Relaxed structures: Pmc21 ScAlN2(010) [wurtzite (10-10)] on Pm-3m BaSnO3(110)

3 cells of ScAlN2(010) on 2 of BaSnO3(110), with [10-1] along [1-10]; the film is strained by +1.4% and −3.5% in the plane and +1.3% along its normal. The learned potential PET-MAD placed the film on the substrate, for up to three pairs of terminations. DFT then relaxed up to 6 Å on each side of the interface, with the rest of the substrate held and the rest of the film rigid, and the same atoms of each slab alone.

The interface (24 Al, 14 Ba, 48 N, 42 O, 24 Sc and 14 Sn atoms), relaxed in r2SCAN+rVV10:
166
Lattice="0 5.8312 0 -8.2465 0 0 0 0 57.6" pbc="T T F"
O -6.184 4.471 7.231
O -2.061 4.471 7.231
Ba -8.245 5.684 8.239
Ba -4.122 5.684 8.239
O -8.245 2.621 8.383
O -4.122 2.621 8.383
Sn -6.183 2.974 8.48
Sn -2.06 2.974 8.48
O -6.185 1.304 9.679
O -2.061 1.304 9.679
O -6.188 4.23 10.051
O -2.065 4.23 10.051
O -4.124 0.017 11.31
O -0.001 0.017 11.31
Sn -6.185 5.826 11.314
Sn -2.062 5.826 11.314
Ba -4.126 2.889 11.361
Ba -0.003 2.889 11.361
O -6.185 1.458 12.783
O -2.062 1.458 12.783
O -6.185 4.373 12.783
O -2.062 4.373 12.783
Ba -4.123 0 14.241
Ba 0 0 14.241
Sn -6.185 2.916 14.241
O -4.123 2.916 14.241
Sn -2.062 2.916 14.241
O 0 2.916 14.241
O -6.185 1.458 15.699
O -2.062 1.458 15.699
O -6.185 4.373 15.699
O -2.062 4.373 15.699
Sn -6.185 0 17.157
O -4.123 0 17.157
Sn -2.062 0 17.157
O 0 0 17.157
Ba -4.123 2.916 17.157
Ba 0 2.916 17.157
O -6.185 1.458 18.614
O -2.062 1.458 18.614
O -6.185 4.373 18.614
O -2.062 4.373 18.614
Ba -4.123 0 20.072
Ba 0 0 20.072
Sn -6.185 2.916 20.072
O -4.123 2.916 20.072
Sn -2.062 2.916 20.072
O 0 2.916 20.072
O -6.185 1.458 21.53
O -2.062 1.458 21.53
O -6.185 4.373 21.53
O -2.062 4.373 21.53
O -8.242 5.818 22.898
Sn -6.216 5.822 22.924
Ba -4.016 2.913 22.951
Ba -0.099 2.873 23.011
O -4.136 5.814 23
Sn -2.026 5.811 23.056
O -6.329 4.373 24.356
O -6.33 1.415 24.479
O -1.958 1.361 24.539
O -1.921 4.259 24.509
O -4.103 2.834 25.62
Ba -4.18 0.165 25.674
Sn -6.137 2.956 25.742
Ba -8.193 5.76 25.951
O -8.179 2.742 26.426
Sn -2.206 3.202 26.389
O -2.392 5.136 27.12
O -5.922 4.246 27.171
N -2.701 2.588 28.441
N -5.552 0.757 28.629
Sc -7.156 3.116 28.605
Sc -4.396 4.792 28.636
Sc -1.588 0.607 28.725
N -0.11 4.773 28.846
Al -7.118 0.186 29.62
Al -4.448 1.955 29.555
Al -1.595 3.82 29.633
N -0.024 1.693 29.686
N -5.455 3.522 29.778
N -2.784 5.327 29.837
N -4.068 1.577 31.358
N -6.84 5.539 31.425
Al -0.249 1.975 31.529
N -1.363 3.495 31.453
Al -5.762 3.971 31.543
Al -3.017 0.016 31.575
N -1.444 0.735 32.472
Sc -5.669 0.956 32.515
N -6.942 2.725 32.465
Sc -2.954 2.853 32.518
N -4.213 4.642 32.499
Sc -0.186 4.802 32.51
Sc -1.571 0.921 34.611
Sc -7.069 2.865 34.611
Sc -4.32 4.809 34.611
N -5.578 0.755 34.664
N -2.829 2.699 34.664
N -0.081 4.643 34.664
Al -7.136 0.047 35.603
Al -4.387 1.991 35.603
Al -1.638 3.935 35.603
N -8.227 1.588 35.715
N -5.478 3.532 35.715
N -2.729 5.476 35.715
N -4.103 1.588 37.398
N -1.354 3.532 37.398
N -6.852 5.476 37.398
Al -3.011 0.047 37.511
Al -0.262 1.99 37.511
Al -5.76 3.934 37.511
N -1.455 0.756 38.451
Sc -5.693 0.921 38.503
N -6.952 2.699 38.451
Sc -2.944 2.865 38.503
N -4.204 4.643 38.451
Sc -0.196 4.808 38.503
Sc -1.571 0.921 40.602
Sc -7.069 2.865 40.602
Sc -4.32 4.809 40.602
N -5.578 0.755 40.655
N -2.829 2.699 40.655
N -0.081 4.643 40.655
Al -7.136 0.047 41.593
Al -4.387 1.991 41.593
Al -1.638 3.935 41.593
N -8.227 1.588 41.705
N -5.478 3.532 41.705
N -2.729 5.476 41.705
N -4.103 1.588 43.389
N -1.354 3.532 43.389
N -6.852 5.476 43.389
Al -3.011 0.047 43.502
Al -0.262 1.99 43.502
Al -5.76 3.934 43.502
N -1.455 0.756 44.441
N -6.952 2.699 44.441
N -4.204 4.643 44.441
Sc -5.693 0.921 44.493
Sc -2.944 2.865 44.493
Sc -0.196 4.808 44.493
N -5.584 0.759 46.634
Sc -1.57 0.915 46.584
N -2.835 2.703 46.634
Sc -7.068 2.859 46.584
N -0.086 4.646 46.634
Sc -4.319 4.803 46.584
Al -7.141 0.044 47.552
Al -4.392 1.988 47.552
Al -1.643 3.932 47.552
N -8.231 1.587 47.668
N -5.482 3.531 47.668
N -2.734 5.474 47.668
N -4.101 1.582 49.361
N -1.353 3.526 49.361
N -6.85 5.469 49.361
Al -2.986 0.004 49.505
Al -0.237 1.948 49.505
Al -5.735 3.891 49.505
N -1.418 0.704 50.371
Sc -5.706 0.935 50.392
N -6.916 2.648 50.371
Sc -2.957 2.879 50.392
N -4.167 4.592 50.371
Sc -0.208 4.822 50.392

The strained slab of Pmc21 ScAlN2(010) [wurtzite (10-10)] alone (24 Al, 48 N and 24 Sc atoms), relaxed in r2SCAN+rVV10:
96
Lattice="0 5.8312 0 -8.2465 0 0 0 0 35.84" pbc="T T F"
N -5.524 0.658 7.108
Sc -1.574 0.903 7.073
N -2.775 2.601 7.108
Sc -7.072 2.846 7.073
N -0.026 4.545 7.108
Sc -4.323 4.79 7.073
Al -4.351 1.913 7.963
Al -1.602 3.857 7.963
Al -7.099 5.801 7.963
N -8.212 1.543 8.105
N -5.463 3.487 8.105
N -2.715 5.431 8.105
N -4.09 1.546 9.796
N -1.341 3.49 9.796
N -6.839 5.434 9.796
Al -3.002 0.008 9.918
Al -0.254 1.952 9.918
Al -5.751 3.895 9.918
N -1.44 0.714 10.834
N -6.938 2.657 10.834
N -4.189 4.601 10.834
Sc -5.682 0.882 10.882
Sc -2.933 2.825 10.882
Sc -0.184 4.769 10.882
N -5.564 0.717 13.03
Sc -1.556 0.882 12.977
N -2.815 2.66 13.03
Sc -7.054 2.826 12.977
N -0.066 4.604 13.03
Sc -4.305 4.77 12.977
Al -7.121 0.008 13.968
Al -4.372 1.952 13.968
Al -1.623 3.896 13.968
N -8.212 1.55 14.08
N -5.463 3.494 14.08
N -2.715 5.437 14.08
N -4.088 1.549 15.764
N -1.339 3.493 15.764
N -6.837 5.437 15.764
Al -2.996 0.008 15.877
Al -0.247 1.952 15.877
Al -5.745 3.895 15.877
N -1.44 0.717 16.816
N -6.938 2.66 16.816
N -4.189 4.604 16.816
Sc -5.678 0.882 16.868
Sc -2.93 2.826 16.868
Sc -0.181 4.769 16.868
N -5.564 0.717 19.02
Sc -1.556 0.882 18.967
N -2.815 2.66 19.02
Sc -7.054 2.826 18.967
N -0.066 4.604 19.02
Sc -4.305 4.77 18.967
Al -7.121 0.008 19.958
Al -4.372 1.952 19.958
Al -1.623 3.896 19.958
N -8.212 1.55 20.07
N -5.463 3.494 20.07
N -2.715 5.437 20.07
N -4.088 1.549 21.754
N -1.339 3.493 21.754
N -6.837 5.437 21.754
Al -2.996 0.008 21.867
Al -0.247 1.952 21.867
Al -5.745 3.895 21.867
N -1.44 0.717 22.806
N -6.938 2.66 22.806
N -4.189 4.604 22.806
Sc -5.678 0.882 22.859
Sc -2.93 2.826 22.859
Sc -0.181 4.769 22.859
Sc -1.556 0.876 24.949
Sc -7.053 2.82 24.949
Sc -4.304 4.764 24.949
N -5.569 0.72 24.999
N -2.821 2.664 24.999
N -0.072 4.607 24.999
Al -7.126 0.005 25.918
Al -4.377 1.949 25.918
Al -1.628 3.893 25.918
N -8.217 1.548 26.033
N -5.468 3.492 26.033
N -2.719 5.436 26.033
N -4.087 1.543 27.726
N -1.338 3.487 27.726
N -6.836 5.431 27.726
Al -0.223 1.909 27.87
Al -5.72 3.852 27.87
Al -2.971 5.796 27.87
N -1.404 0.665 28.736
N -6.902 2.609 28.736
N -4.153 4.553 28.736
Sc -5.691 0.896 28.757
Sc -2.942 2.84 28.757
Sc -0.194 4.784 28.757
